Relaxed surfaces of CaNb2O6 (P-3)

Miller indices refer to the conventional cell with roughly a = 5.3 Å, c = 5.0 Å. A slab's termination, or an adsorbate's site, needn't be the most stable one. Unless it was free, the lattice is the bulk crystal's, which may come from another functional.

A (10-11) slab (4 Ca, 8 Nb and 24 O atoms), relaxed in r2SCAN:
36
Lattice="5.2809 0 0 2.6404 6.7452 0 0 0 27.4682" pbc="T T F"
O 6.812 6.514 7.56
O 3.415 2.513 7.763
O 4.34 5.721 8.279
Nb 2.792 0.958 8.375
O 0.945 1.389 8.813
Ca 5.247 3.546 8.761
Nb 2.719 6.261 8.994
O 1.963 4.601 9.632
O 3.672 0.67 9.96
O 4.304 3.506 10.857
O 3.376 6.243 11.008
Nb 2.638 4.595 11.59
O 1.681 2.704 11.742
Ca 2.628 0.517 12.101
O 6.254 5.103 12.333
Nb 5.284 3.224 12.457
O 4.592 1.55 13.022
O 3.641 4.305 13.192
O 1.64 0.426 14.276
O 5.97 3.182 14.446
Nb 5.278 1.507 15.011
O 6.948 6.373 15.135
Ca 2.653 4.214 15.367
O 3.599 2.027 15.726
Nb 2.643 0.137 15.878
O 4.546 5.234 16.461
O 0.977 1.226 16.611
O 1.609 4.062 17.508
O 3.318 0.13 17.836
Nb 5.202 5.216 18.474
Ca 5.315 1.185 18.707
O 4.336 3.342 18.655
Nb 2.489 3.774 19.093
O 3.581 5.756 19.189
O 1.866 2.219 19.705
O 6.39 4.962 19.908

A (01-11) slab (4 Ca, 8 Nb and 24 O atoms), relaxed in r2SCAN with the first 14 atoms held:
36
Lattice="5.2809 0 0 -2.6404 6.7452 0 0 0 27.4385" pbc="T T F"
Nb 2.64 0.62 11.323
O 0.991 5.809 11.755
Ca 0 3.644 12.038
O 4.29 1.48 12.322
Nb 2.64 6.669 12.754
O 3.334 4.686 12.972
O 1.684 0.666 13.205
O 0.956 3.522 14.233
O 1.947 6.247 14.467
Nb 2.64 4.264 14.684
O 3.631 2.708 15.116
Ca 2.64 0.544 15.4
O -0.991 5.125 15.684
Nb 0 3.568 16.116
O 3.708 2.816 7.567
O -0.814 5.568 7.684
O 0.916 2.039 8.287
Nb -0.214 4.003 8.297
Ca 2.691 6.601 8.743
O 1.661 4.468 8.755
Nb 2.481 2.664 9.047
O 3.337 0.866 9.542
O -1.042 3.798 9.92
O 1.949 2.502 10.944
O -1.678 6.578 10.886
O 0.691 1.686 16.494
O 1.678 4.356 16.552
O 3.683 0.39 17.519
O -0.696 3.322 17.897
Nb 0.159 1.524 18.392
Ca 2.59 4.332 18.696
O -1.661 6.465 18.684
Nb 2.854 0.185 19.141
O 1.725 2.149 19.151
O 0.814 5.366 19.755
O 4.213 1.372 19.871

A (01-12) slab (5 Ca, 10 Nb and 30 O atoms), relaxed in r2SCAN:
45
Lattice="5.2809 0 0 0 10.4041 0 0 0 25.657" pbc="T T F"
O 3.061 0.937 7.403
O 2.255 4.326 7.654
Nb 2.914 2.727 8.232
O 0.955 9.472 8.251
Ca 2.554 6.365 8.579
O 3.566 8.559 8.729
O 4.532 3.084 8.844
Nb 2.556 10.193 8.852
O 1.98 1.727 9.56
O 0.583 6.984 9.554
Nb 5.239 9.023 9.968
O 4.257 0.205 10.107
O 3.535 5.532 10.455
O 1.629 9.568 10.691
Ca 0.07 2.251 10.757
O 0.972 4.514 11.046
Nb 5.213 6.129 11.128
O 4.55 8.047 11.491
O 3.367 3.049 11.902
Nb 2.563 4.991 12.269
O 1.593 6.625 12.353
O 1.026 1.481 12.76
Ca 2.64 8.746 12.828
O 4.255 5.607 12.897
O 3.688 0.463 13.304
Nb 2.718 2.097 13.388
O 1.914 4.04 13.755
O 0.731 9.445 14.166
Nb 0.068 0.959 14.529
O 4.309 2.574 14.611
Ca 5.211 4.837 14.9
O 3.652 7.924 14.966
O 1.745 1.556 15.202
O 1.024 6.883 15.55
Nb 0.042 8.469 15.689
O 4.698 0.104 16.103
O 3.301 5.361 16.097
O 0.749 4.004 16.813
Nb 2.725 7.299 16.805
O 1.715 8.934 16.928
Ca 2.727 0.724 17.078
Nb 2.367 4.362 17.425
O 4.326 8.02 17.406
O 3.026 2.762 18.003
O 2.22 6.152 18.254
